Relaxed structures from a DFT study of an adlayer of C6H6 on Si-terminated Mo3Si(110)

They can include metastable forms and reference structures, such as a clean host or a free molecule. Learned potentials proposed many of the starting structures, and made any amorphous part.

A slab (C12H12Mo72Si36), relaxed in rev-vdW-DF2 with the first 48 atoms held:
132
Lattice="14.6733 0 0 -4.8911 13.8341 0 0 0 27.5" pbc="T T F"
Si 7.337 0 6
Si 3.261 1.153 6
Si -0.815 2.306 6
Si 9.782 3.459 6
Si 5.706 4.611 6
Si 1.63 5.764 6
Si -2.446 6.917 6
Si 8.152 8.07 6
Si 4.076 9.223 6
Si 0 10.376 6
Si -4.076 11.528 6
Si 6.522 12.681 6
Mo 0.815 0.288 6.865
Mo 9.782 0.865 6.865
Mo 7.337 2.594 6.865
Mo 1.63 3.17 6.865
Mo -0.815 4.9 6.865
Mo 8.152 5.476 6.865
Mo 5.706 7.205 6.865
Mo 0 7.782 6.865
Mo -2.446 9.511 6.865
Mo 6.521 10.087 6.865
Mo 4.076 11.817 6.865
Mo -1.63 12.393 6.865
Mo 5.299 0.576 7.729
Mo 12.635 0.576 7.729
Mo 4.484 2.882 7.729
Mo 11.82 2.882 7.729
Mo 3.668 5.188 7.729
Mo 11.005 5.188 7.729
Mo 2.853 7.493 7.729
Mo 10.19 7.493 7.729
Mo 2.038 9.799 7.729
Mo 9.375 9.799 7.729
Mo 1.223 12.105 7.729
Mo 8.559 12.105 7.729
Mo 8.152 0.288 8.594
Mo 2.446 0.865 8.594
Mo 0 2.594 8.594
Mo 8.967 3.17 8.594
Mo 6.522 4.9 8.594
Mo 0.815 5.476 8.594
Mo -1.63 7.205 8.594
Mo 7.337 7.782 8.594
Mo 4.891 9.511 8.594
Mo -0.815 10.087 8.594
Mo -3.261 11.817 8.594
Mo 5.706 12.393 8.594
Si 0.016 0.005 9.436
Si 10.582 1.147 9.437
Si 6.539 2.313 9.437
Si 2.433 3.454 9.438
Si -1.613 4.62 9.436
Si 8.954 5.76 9.44
Si 4.907 6.922 9.435
Si 0.799 8.065 9.438
Si -3.243 9.227 9.437
Si 7.322 10.371 9.437
Si 3.277 11.534 9.437
Si -0.83 12.676 9.437
Mo 4.172 1.478 10.311
Mo 12.947 1.982 10.315
Mo 10.694 3.783 10.311
Mo 4.793 4.288 10.32
Mo 2.543 6.085 10.315
Mo 11.313 6.594 10.325
Mo 9.065 8.391 10.316
Mo 3.164 8.902 10.319
Mo 0.912 10.699 10.319
Mo 9.687 11.206 10.32
Mo 7.433 13.005 10.319
Mo 1.536 13.511 10.32
Mo 1.228 1.732 11.162
Mo 8.563 1.73 11.162
Mo 0.413 4.036 11.158
Mo 7.747 4.038 11.164
Mo -0.408 6.341 11.163
Mo 6.931 6.341 11.159
Mo -1.223 8.646 11.164
Mo 6.114 8.648 11.161
Mo -2.035 10.954 11.162
Mo 5.3 10.953 11.164
Mo -2.852 13.258 11.162
Mo 4.487 13.259 11.163
Mo 11.352 1.419 12.115
Mo 5.778 2.043 12.1
Mo 3.193 3.721 12.133
Mo 12.301 4.345 12.101
Mo 9.706 6.024 12.133
Mo 4.153 6.654 12.104
Mo 1.559 8.336 12.113
Mo 10.673 8.962 12.106
Mo 8.08 10.643 12.113
Mo 2.52 11.268 12.109
Mo -0.069 12.946 12.114
Mo 9.041 13.576 12.108
Si 3.342 1.173 12.677
Si 13.79 2.284 12.684
Si 9.864 3.477 12.676
Si 5.633 4.585 12.691
Si 1.708 5.8 12.677
Si 12.148 6.886 12.696
Si 8.228 8.107 12.676
Si 4 9.194 12.689
Si 0.079 10.405 12.69
Si 10.522 11.503 12.69
Si 6.601 12.712 12.692
Si 2.37 13.811 12.69
H 0.435 4.724 15.644
H 2.924 4.707 15.623
H 9.207 7.143 15.641
H 4.154 2.541 15.737
C 3.062 2.55 15.747
C 0.975 3.776 15.697
C 2.374 3.765 15.678
C 9.489 5.004 15.733
H 10.579 5.071 15.71
C 7.323 6.083 15.726
C 8.718 6.168 15.689
H 6.718 6.991 15.689
C 2.353 1.345 15.825
C 0.958 1.359 15.84
H -0.822 2.585 15.812
C 0.269 2.575 15.781
C 7.475 3.668 15.845
C 8.867 3.752 15.809
C 6.703 4.834 15.807
H 0.403 0.419 15.897
H 2.892 0.397 15.88
H 6.99 2.691 15.901
H 9.47 2.843 15.851
H 5.614 4.77 15.855

A slab (C12H12Mo72Si36), relaxed in rev-vdW-DF2 with the first 48 atoms held:
132
Lattice="14.6733 0 0 -4.8911 13.8341 0 0 0 27.5" pbc="T T F"
Si 7.337 0 6
Si 3.261 1.153 6
Si -0.815 2.306 6
Si 9.782 3.459 6
Si 5.706 4.611 6
Si 1.63 5.764 6
Si -2.446 6.917 6
Si 8.152 8.07 6
Si 4.076 9.223 6
Si 0 10.376 6
Si -4.076 11.528 6
Si 6.522 12.681 6
Mo 0.815 0.288 6.865
Mo 9.782 0.865 6.865
Mo 7.337 2.594 6.865
Mo 1.63 3.17 6.865
Mo -0.815 4.9 6.865
Mo 8.152 5.476 6.865
Mo 5.706 7.205 6.865
Mo 0 7.782 6.865
Mo -2.446 9.511 6.865
Mo 6.521 10.087 6.865
Mo 4.076 11.817 6.865
Mo -1.63 12.393 6.865
Mo 5.299 0.576 7.729
Mo 12.635 0.576 7.729
Mo 4.484 2.882 7.729
Mo 11.82 2.882 7.729
Mo 3.668 5.188 7.729
Mo 11.005 5.188 7.729
Mo 2.853 7.493 7.729
Mo 10.19 7.493 7.729
Mo 2.038 9.799 7.729
Mo 9.375 9.799 7.729
Mo 1.223 12.105 7.729
Mo 8.559 12.105 7.729
Mo 8.152 0.288 8.594
Mo 2.446 0.865 8.594
Mo 0 2.594 8.594
Mo 8.967 3.17 8.594
Mo 6.522 4.9 8.594
Mo 0.815 5.476 8.594
Mo -1.63 7.205 8.594
Mo 7.337 7.782 8.594
Mo 4.891 9.511 8.594
Mo -0.815 10.087 8.594
Mo -3.261 11.817 8.594
Mo 5.706 12.393 8.594
Si 0.017 0.005 9.437
Si 10.583 1.147 9.436
Si 6.537 2.311 9.436
Si 2.43 3.453 9.436
Si -1.612 4.618 9.436
Si 8.954 5.76 9.439
Si 4.908 6.925 9.436
Si 0.803 8.066 9.439
Si -3.244 9.227 9.436
Si 7.321 10.37 9.438
Si 3.279 11.533 9.437
Si -0.83 12.677 9.436
Mo 4.173 1.476 10.319
Mo 12.948 1.981 10.318
Mo 10.693 3.784 10.308
Mo 4.796 4.288 10.316
Mo 2.543 6.089 10.316
Mo 11.314 6.594 10.321
Mo 9.065 8.39 10.317
Mo 3.162 8.899 10.326
Mo 0.913 10.697 10.311
Mo 9.687 11.206 10.32
Mo 7.434 13.003 10.318
Mo 1.535 13.512 10.32
Mo 1.226 1.73 11.163
Mo 8.561 1.73 11.161
Mo 0.411 4.035 11.162
Mo 7.749 4.038 11.163
Mo -0.404 6.342 11.158
Mo 6.934 6.341 11.159
Mo -1.219 8.646 11.164
Mo 6.113 8.646 11.163
Mo -2.036 10.953 11.16
Mo 5.299 10.952 11.164
Mo -2.85 13.258 11.164
Mo 4.487 13.26 11.162
Mo 11.344 1.418 12.113
Mo 5.781 2.045 12.108
Mo 3.198 3.72 12.114
Mo 12.3 4.348 12.095
Mo 9.716 6.026 12.137
Mo 4.153 6.654 12.106
Mo 1.554 8.331 12.133
Mo 10.676 8.959 12.104
Mo 8.081 10.642 12.113
Mo 2.517 11.268 12.101
Mo -0.069 12.946 12.114
Mo 9.042 13.573 12.108
Si 3.341 1.181 12.692
Si 13.782 2.282 12.689
Si 9.864 3.478 12.675
Si 5.637 4.588 12.683
Si 1.714 5.783 12.676
Si 12.158 6.887 12.69
Si 8.231 8.105 12.679
Si 3.996 9.195 12.696
Si 0.075 10.412 12.675
Si 10.523 11.499 12.689
Si 6.601 12.711 12.69
Si 2.371 13.808 12.69
C 7.763 5.913 15.642
C 9.161 5.879 15.634
H 9.727 6.809 15.552
H 7.24 6.869 15.557
H 1.843 7.125 15.628
H 10.919 4.624 15.742
C 9.827 4.656 15.748
H -0.221 5.728 15.673
C -0.296 6.817 15.716
C 0.862 7.6 15.679
C 0.764 8.993 15.729
H 1.668 9.604 15.706
C 7.036 4.727 15.757
H 5.944 4.755 15.778
C -1.548 7.429 15.802
C -1.648 8.823 15.846
C -0.493 9.605 15.81
H 9.622 2.512 15.935
H 7.134 2.574 15.93
C 7.703 3.503 15.854
C 9.099 3.467 15.852
H 12.222 6.817 15.853
H -2.628 9.301 15.907
H -0.568 10.694 15.856

A slab (C18H18Mo72Si36), relaxed in rev-vdW-DF2 with the first 48 atoms held:
144
Lattice="14.6733 0 0 -4.8911 13.8341 0 0 0 27.5" pbc="T T F"
Si 7.337 0 6
Si 3.261 1.153 6
Si -0.815 2.306 6
Si 9.782 3.459 6
Si 5.706 4.611 6
Si 1.63 5.764 6
Si -2.446 6.917 6
Si 8.152 8.07 6
Si 4.076 9.223 6
Si 0 10.376 6
Si -4.076 11.528 6
Si 6.522 12.681 6
Mo 0.815 0.288 6.865
Mo 9.782 0.865 6.865
Mo 7.337 2.594 6.865
Mo 1.63 3.17 6.865
Mo -0.815 4.9 6.865
Mo 8.152 5.476 6.865
Mo 5.706 7.205 6.865
Mo 0 7.782 6.865
Mo -2.446 9.511 6.865
Mo 6.521 10.087 6.865
Mo 4.076 11.817 6.865
Mo -1.63 12.393 6.865
Mo 5.299 0.576 7.729
Mo 12.635 0.576 7.729
Mo 4.484 2.882 7.729
Mo 11.82 2.882 7.729
Mo 3.668 5.188 7.729
Mo 11.005 5.188 7.729
Mo 2.853 7.493 7.729
Mo 10.19 7.493 7.729
Mo 2.038 9.799 7.729
Mo 9.375 9.799 7.729
Mo 1.223 12.105 7.729
Mo 8.559 12.105 7.729
Mo 8.152 0.288 8.594
Mo 2.446 0.865 8.594
Mo 0 2.594 8.594
Mo 8.967 3.17 8.594
Mo 6.522 4.9 8.594
Mo 0.815 5.476 8.594
Mo -1.63 7.205 8.594
Mo 7.337 7.782 8.594
Mo 4.891 9.511 8.594
Mo -0.815 10.087 8.594
Mo -3.261 11.817 8.594
Mo 5.706 12.393 8.594
Si 0.017 0.006 9.436
Si 10.578 1.149 9.437
Si 6.539 2.31 9.439
Si 2.43 3.453 9.437
Si -1.618 4.615 9.439
Si 8.951 5.758 9.438
Si 4.909 6.922 9.436
Si 0.797 8.066 9.436
Si -3.245 9.228 9.438
Si 7.32 10.37 9.436
Si 3.275 11.534 9.438
Si -0.829 12.675 9.44
Mo 4.173 1.474 10.318
Mo 12.946 1.985 10.31
Mo 10.696 3.784 10.326
Mo 4.795 4.288 10.32
Mo 2.543 6.086 10.313
Mo 11.317 6.592 10.318
Mo 9.062 8.393 10.321
Mo 3.164 8.899 10.31
Mo 0.913 10.701 10.318
Mo 9.686 11.205 10.315
Mo 7.434 13.003 10.312
Mo 1.532 13.51 10.325
Mo 1.222 1.729 11.161
Mo 8.56 1.73 11.166
Mo 0.404 4.035 11.164
Mo 7.745 4.035 11.165
Mo -0.41 6.339 11.158
Mo 6.927 6.34 11.165
Mo -1.221 8.648 11.163
Mo 6.115 8.646 11.162
Mo -2.036 10.954 11.165
Mo 5.298 10.952 11.164
Mo -2.854 13.257 11.16
Mo 4.48 13.255 11.159
Mo 11.344 1.412 12.101
Mo 5.777 2.047 12.11
Mo 3.187 3.727 12.112
Mo 12.306 4.348 12.133
Mo 9.707 6.026 12.108
Mo 4.14 6.651 12.112
Mo 1.567 8.33 12.107
Mo 10.666 8.967 12.113
Mo 8.084 10.643 12.11
Mo 2.522 11.262 12.119
Mo -0.077 12.94 12.128
Mo 9.029 13.565 12.113
Si 3.334 1.188 12.679
Si 13.785 2.265 12.676
Si 9.865 3.484 12.697
Si 5.627 4.584 12.693
Si 1.7 5.792 12.684
Si 12.146 6.899 12.68
Si 8.228 8.099 12.692
Si 4.004 9.185 12.675
Si 0.084 10.392 12.683
Si 10.523 11.507 12.687
Si 6.593 12.711 12.681
Si 2.363 13.809 12.689
H 11.883 4.808 15.592
H -1.2 6.727 15.586
H 2.867 0.498 15.687
C 12.958 4.629 15.667
C -0.823 5.705 15.669
C 3.497 11.44 15.725
H 2.425 11.642 15.676
C 4.406 12.5 15.722
C -1.988 13.242 15.743
H 0.172 13.167 15.705
H 4.048 13.53 15.663
H 12.746 2.483 15.781
C 13.444 3.322 15.775
C 0.551 5.474 15.772
H 1.246 6.316 15.783
H 3.248 9.294 15.806
C 5.333 9.862 15.846
C 3.96 10.122 15.795
C 6.241 10.922 15.84
C -0.706 11.192 15.841
C 5.778 12.24 15.786
C -3.172 12.504 15.806
C -0.754 12.587 15.756
H -4.137 13.015 15.79
H 6.49 13.069 15.798
H 0.523 2.068 15.946
C 0.146 3.09 15.87
H 2.111 3.988 15.935
C 1.036 4.166 15.866
H 5.694 8.832 15.883
C -1.889 10.453 15.901
H 10.626 10.53 15.926
H 0.257 10.677 15.865
H 7.315 10.722 15.874
C -3.123 11.109 15.881
H -1.851 9.362 15.957

A slab (C18H18Mo72Si36), relaxed in rev-vdW-DF2 with the first 48 atoms held:
144
Lattice="14.6733 0 0 -4.8911 13.8341 0 0 0 27.5" pbc="T T F"
Si 7.337 0 6
Si 3.261 1.153 6
Si -0.815 2.306 6
Si 9.782 3.459 6
Si 5.706 4.611 6
Si 1.63 5.764 6
Si -2.446 6.917 6
Si 8.152 8.07 6
Si 4.076 9.223 6
Si 0 10.376 6
Si -4.076 11.528 6
Si 6.522 12.681 6
Mo 0.815 0.288 6.865
Mo 9.782 0.865 6.865
Mo 7.337 2.594 6.865
Mo 1.63 3.17 6.865
Mo -0.815 4.9 6.865
Mo 8.152 5.476 6.865
Mo 5.706 7.205 6.865
Mo 0 7.782 6.865
Mo -2.446 9.511 6.865
Mo 6.521 10.087 6.865
Mo 4.076 11.817 6.865
Mo -1.63 12.393 6.865
Mo 5.299 0.576 7.729
Mo 12.635 0.576 7.729
Mo 4.484 2.882 7.729
Mo 11.82 2.882 7.729
Mo 3.668 5.188 7.729
Mo 11.005 5.188 7.729
Mo 2.853 7.493 7.729
Mo 10.19 7.493 7.729
Mo 2.038 9.799 7.729
Mo 9.375 9.799 7.729
Mo 1.223 12.105 7.729
Mo 8.559 12.105 7.729
Mo 8.152 0.288 8.594
Mo 2.446 0.865 8.594
Mo 0 2.594 8.594
Mo 8.967 3.17 8.594
Mo 6.522 4.9 8.594
Mo 0.815 5.476 8.594
Mo -1.63 7.205 8.594
Mo 7.337 7.782 8.594
Mo 4.891 9.511 8.594
Mo -0.815 10.087 8.594
Mo -3.261 11.817 8.594
Mo 5.706 12.393 8.594
Si 0.019 0.005 9.437
Si 10.583 1.148 9.436
Si 6.537 2.309 9.435
Si 2.431 3.453 9.437
Si -1.612 4.619 9.438
Si 8.955 5.763 9.44
Si 4.907 6.922 9.435
Si 0.802 8.065 9.436
Si -3.245 9.228 9.436
Si 7.326 10.371 9.44
Si 3.278 11.536 9.436
Si -0.826 12.679 9.44
Mo 4.173 1.473 10.319
Mo 12.949 1.984 10.317
Mo 10.696 3.785 10.307
Mo 4.796 4.289 10.321
Mo 2.543 6.087 10.319
Mo 11.316 6.594 10.323
Mo 9.062 8.394 10.318
Mo 3.167 8.901 10.32
Mo 0.914 10.703 10.308
Mo 9.685 11.206 10.325
Mo 7.436 13.002 10.309
Mo 1.534 13.511 10.325
Mo 1.224 1.73 11.163
Mo 8.563 1.731 11.159
Mo 0.41 4.035 11.165
Mo 7.749 4.039 11.155
Mo -0.404 6.34 11.162
Mo 6.93 6.341 11.164
Mo -1.216 8.648 11.158
Mo 6.114 8.648 11.162
Mo -2.032 10.956 11.153
Mo 5.303 10.952 11.157
Mo -2.85 13.258 11.163
Mo 4.486 13.258 11.16
Mo 11.342 1.417 12.108
Mo 5.787 2.046 12.104
Mo 3.189 3.724 12.112
Mo 12.292 4.347 12.108
Mo 9.714 6.019 12.134
Mo 4.152 6.657 12.108
Mo 1.558 8.331 12.109
Mo 10.683 8.965 12.1
Mo 8.075 10.646 12.138
Mo 2.509 11.264 12.108
Mo -0.073 12.937 12.137
Mo 9.033 13.568 12.107
Si 3.341 1.188 12.684
Si 13.778 2.277 12.69
Si 9.86 3.478 12.67
Si 5.633 4.584 12.691
Si 1.709 5.793 12.692
Si 12.154 6.895 12.688
Si 8.238 8.1 12.678
Si 3.998 9.199 12.69
Si 0.081 10.395 12.671
Si 10.525 11.499 12.691
Si 6.593 12.717 12.673
Si 2.372 13.81 12.693
H 6.395 9.526 15.107
H -2.03 12.714 15.089
H 7.508 3.837 15.316
H 8.184 6.233 15.311
H -2.12 10.235 15.31
H 4.699 11.335 15.313
C 6.702 10.526 15.422
C -1.14 12.162 15.401
C 8.541 4.113 15.541
C 8.924 5.459 15.528
C -1.192 10.768 15.532
C 5.747 11.543 15.545
H 4.983 0.094 15.564
H 8.791 10.004 15.595
C 8.046 10.796 15.693
C 0.051 12.842 15.664
H 9.184 2.071 15.821
C 9.484 3.122 15.823
C 10.249 5.809 15.799
H 10.549 6.858 15.781
C -0.054 10.06 15.923
C 6.14 12.823 15.938
H -0.093 8.973 16.013
H 5.395 13.618 16.023
C 10.81 3.475 16.099
C 11.192 4.816 16.086
C 1.191 12.13 16.058
C 8.436 12.08 16.091
C 1.139 10.744 16.188
C 7.485 13.091 16.214
H 11.55 2.699 16.306
H 12.229 5.09 16.289
H 9.488 12.29 16.296
H 2.123 12.664 16.258
H 12.685 0.26 16.514
H 2.029 10.186 16.486

A slab (C18H18Mo72Si36), relaxed in rev-vdW-DF2 with the first 48 atoms held:
144
Lattice="14.6733 0 0 -4.8911 13.8341 0 0 0 27.5" pbc="T T F"
Si 7.337 0 6
Si 3.261 1.153 6
Si -0.815 2.306 6
Si 9.782 3.459 6
Si 5.706 4.611 6
Si 1.63 5.764 6
Si -2.446 6.917 6
Si 8.152 8.07 6
Si 4.076 9.223 6
Si 0 10.376 6
Si -4.076 11.528 6
Si 6.522 12.681 6
Mo 0.815 0.288 6.865
Mo 9.782 0.865 6.865
Mo 7.337 2.594 6.865
Mo 1.63 3.17 6.865
Mo -0.815 4.9 6.865
Mo 8.152 5.476 6.865
Mo 5.706 7.205 6.865
Mo 0 7.782 6.865
Mo -2.446 9.511 6.865
Mo 6.521 10.087 6.865
Mo 4.076 11.817 6.865
Mo -1.63 12.393 6.865
Mo 5.299 0.576 7.729
Mo 12.635 0.576 7.729
Mo 4.484 2.882 7.729
Mo 11.82 2.882 7.729
Mo 3.668 5.188 7.729
Mo 11.005 5.188 7.729
Mo 2.853 7.493 7.729
Mo 10.19 7.493 7.729
Mo 2.038 9.799 7.729
Mo 9.375 9.799 7.729
Mo 1.223 12.105 7.729
Mo 8.559 12.105 7.729
Mo 8.152 0.288 8.594
Mo 2.446 0.865 8.594
Mo 0 2.594 8.594
Mo 8.967 3.17 8.594
Mo 6.522 4.9 8.594
Mo 0.815 5.476 8.594
Mo -1.63 7.205 8.594
Mo 7.337 7.782 8.594
Mo 4.891 9.511 8.594
Mo -0.815 10.087 8.594
Mo -3.261 11.817 8.594
Mo 5.706 12.393 8.594
Si 0.016 0.006 9.437
Si 10.579 1.148 9.438
Si 6.536 2.309 9.439
Si 2.43 3.452 9.438
Si -1.615 4.616 9.438
Si 8.951 5.759 9.437
Si 4.909 6.922 9.437
Si 0.8 8.065 9.436
Si -3.246 9.228 9.437
Si 7.319 10.369 9.436
Si 3.279 11.534 9.437
Si -0.831 12.677 9.439
Mo 4.173 1.474 10.324
Mo 12.945 1.983 10.313
Mo 10.697 3.782 10.317
Mo 4.795 4.287 10.321
Mo 2.543 6.086 10.313
Mo 11.318 6.593 10.319
Mo 9.063 8.394 10.321
Mo 3.166 8.898 10.318
Mo 0.911 10.7 10.309
Mo 9.685 11.205 10.314
Mo 7.433 13.003 10.32
Mo 1.53 13.511 10.317
Mo 1.223 1.729 11.163
Mo 8.558 1.729 11.167
Mo 0.404 4.035 11.164
Mo 7.745 4.034 11.161
Mo -0.408 6.34 11.159
Mo 6.929 6.34 11.165
Mo -1.223 8.646 11.161
Mo 6.115 8.646 11.164
Mo -2.037 10.952 11.163
Mo 5.3 10.951 11.165
Mo -2.852 13.258 11.161
Mo 4.483 13.257 11.162
Mo 11.342 1.417 12.105
Mo 5.786 2.042 12.121
Mo 3.187 3.726 12.114
Mo 12.297 4.345 12.125
Mo 9.709 6.025 12.11
Mo 4.14 6.654 12.11
Mo 1.561 8.331 12.112
Mo 10.668 8.964 12.113
Mo 8.085 10.639 12.11
Mo 2.513 11.26 12.104
Mo -0.07 12.939 12.122
Mo 9.038 13.569 12.116
Si 3.338 1.186 12.688
Si 13.783 2.269 12.679
Si 9.858 3.487 12.685
Si 5.626 4.587 12.687
Si 1.701 5.792 12.683
Si 12.149 6.894 12.682
Si 8.23 8.097 12.693
Si 3.998 9.195 12.691
Si 0.079 10.392 12.675
Si 10.523 11.506 12.682
Si 6.598 12.71 12.691
Si 2.37 13.793 12.683
H -0.31 13.48 15.607
H -2.796 13.585 15.587
H 5.75 1.934 15.741
H 6.966 4.104 15.724
C -1.537 4.385 15.734
H 12.045 4.383 15.675
C -0.841 5.594 15.723
H -1.387 6.538 15.655
C -2.291 12.622 15.686
C -0.896 12.561 15.69
C 7.559 0.747 15.838
C 6.842 1.947 15.779
H 13.293 2.23 15.843
C -0.837 3.177 15.824
C 7.523 3.166 15.771
C 8.919 3.184 15.82
H 9.449 4.139 15.826
C 0.555 5.598 15.795
H 1.1 6.544 15.792
C -0.252 11.326 15.803
H 0.839 11.275 15.808
C -3.041 11.449 15.795
H 10.541 11.497 15.807
C 8.955 0.764 15.875
C 9.635 1.984 15.867
H 10.727 1.999 15.897
H 1.104 2.236 15.947
C 0.558 3.18 15.889
C 1.254 4.39 15.872
H 2.346 4.394 15.919
C -2.397 10.212 15.893
C -1.003 10.15 15.898
H 2.137 13.628 15.86
H 4.622 13.66 15.905
H -0.496 9.185 15.975
H -2.987 9.295 15.963

A slab (C18H18Mo72Si36), relaxed in rev-vdW-DF2 with the first 48 atoms held:
144
Lattice="14.6733 0 0 -4.8911 13.8341 0 0 0 27.5" pbc="T T F"
Si 7.337 0 6
Si 3.261 1.153 6
Si -0.815 2.306 6
Si 9.782 3.459 6
Si 5.706 4.611 6
Si 1.63 5.764 6
Si -2.446 6.917 6
Si 8.152 8.07 6
Si 4.076 9.223 6
Si 0 10.376 6
Si -4.076 11.528 6
Si 6.522 12.681 6
Mo 0.815 0.288 6.865
Mo 9.782 0.865 6.865
Mo 7.337 2.594 6.865
Mo 1.63 3.17 6.865
Mo -0.815 4.9 6.865
Mo 8.152 5.476 6.865
Mo 5.706 7.205 6.865
Mo 0 7.782 6.865
Mo -2.446 9.511 6.865
Mo 6.521 10.087 6.865
Mo 4.076 11.817 6.865
Mo -1.63 12.393 6.865
Mo 5.299 0.576 7.729
Mo 12.635 0.576 7.729
Mo 4.484 2.882 7.729
Mo 11.82 2.882 7.729
Mo 3.668 5.188 7.729
Mo 11.005 5.188 7.729
Mo 2.853 7.493 7.729
Mo 10.19 7.493 7.729
Mo 2.038 9.799 7.729
Mo 9.375 9.799 7.729
Mo 1.223 12.105 7.729
Mo 8.559 12.105 7.729
Mo 8.152 0.288 8.594
Mo 2.446 0.865 8.594
Mo 0 2.594 8.594
Mo 8.967 3.17 8.594
Mo 6.522 4.9 8.594
Mo 0.815 5.476 8.594
Mo -1.63 7.205 8.594
Mo 7.337 7.782 8.594
Mo 4.891 9.511 8.594
Mo -0.815 10.087 8.594
Mo -3.261 11.817 8.594
Mo 5.706 12.393 8.594
Si 0.016 0.006 9.436
Si 10.583 1.149 9.437
Si 6.539 2.31 9.436
Si 2.432 3.453 9.436
Si -1.615 4.617 9.436
Si 8.956 5.76 9.44
Si 4.909 6.925 9.436
Si 0.803 8.067 9.441
Si -3.242 9.227 9.437
Si 7.321 10.371 9.436
Si 3.279 11.534 9.438
Si -0.827 12.677 9.438
Mo 4.174 1.474 10.313
Mo 12.948 1.984 10.321
Mo 10.693 3.784 10.319
Mo 4.796 4.29 10.319
Mo 2.543 6.09 10.308
Mo 11.315 6.594 10.326
Mo 9.066 8.391 10.31
Mo 3.164 8.898 10.324
Mo 0.913 10.697 10.314
Mo 9.687 11.206 10.313
Mo 7.434 13.005 10.319
Mo 1.532 13.51 10.324
Mo 1.224 1.728 11.161
Mo 8.559 1.73 11.163
Mo 0.412 4.035 11.16
Mo 7.747 4.038 11.162
Mo -0.403 6.342 11.155
Mo 6.935 6.342 11.157
Mo -1.221 8.646 11.163
Mo 6.118 8.648 11.161
Mo -2.035 10.954 11.159
Mo 5.304 10.954 11.162
Mo -2.849 13.257 11.161
Mo 4.486 13.26 11.163
Mo 11.343 1.413 12.112
Mo 5.781 2.046 12.103
Mo 3.19 3.721 12.113
Mo 12.308 4.352 12.105
Mo 9.703 6.032 12.138
Mo 4.14 6.652 12.107
Mo 1.561 8.323 12.141
Mo 10.662 8.958 12.108
Mo 8.089 10.643 12.11
Mo 2.526 11.267 12.101
Mo -0.073 12.946 12.131
Mo 9.044 13.57 12.108
Si 3.337 1.188 12.676
Si 13.784 2.28 12.692
Si 9.866 3.482 12.683
Si 5.629 4.587 12.689
Si 1.71 5.781 12.671
Si 12.154 6.889 12.693
Si 8.226 8.108 12.675
Si 4.003 9.197 12.69
Si 0.083 10.403 12.67
Si 10.528 11.5 12.684
Si 6.603 12.709 12.692
Si 2.367 13.806 12.695
H 7.839 4.999 15.008
H -0.345 8.206 15.078
H -0.577 5.739 15.298
H 6.319 6.951 15.288
C 8.234 5.949 15.374
C 0.51 7.607 15.401
H 10.259 5.218 15.547
C 0.377 6.218 15.53
C 7.379 7.046 15.539
H 1.846 9.299 15.574
C 9.593 6.074 15.671
C 1.736 8.218 15.677
H 0.355 13.092 15.743
H 1.084 0.38 15.849
H 3.489 1.018 15.812
H -2.697 10.045 15.791
H -0.292 10.69 15.767
C -2.413 11.1 15.802
C -1.065 11.461 15.773
C -3.399 12.091 15.83
C -0.7 12.81 15.767
C -3.037 13.44 15.833
C -1.689 13.799 15.802
C 1.47 5.447 15.929
H 10.218 11.814 15.856
H 1.368 4.363 16.017
C 7.885 8.262 16.003
C 10.098 7.294 16.138
C 2.829 7.442 16.081
H 7.219 9.119 16.123
C 2.697 6.061 16.206
H 3.787 7.923 16.29
C 9.245 8.384 16.306
H 11.161 7.389 16.369
H 3.553 5.455 16.51
H 9.636 9.335 16.672
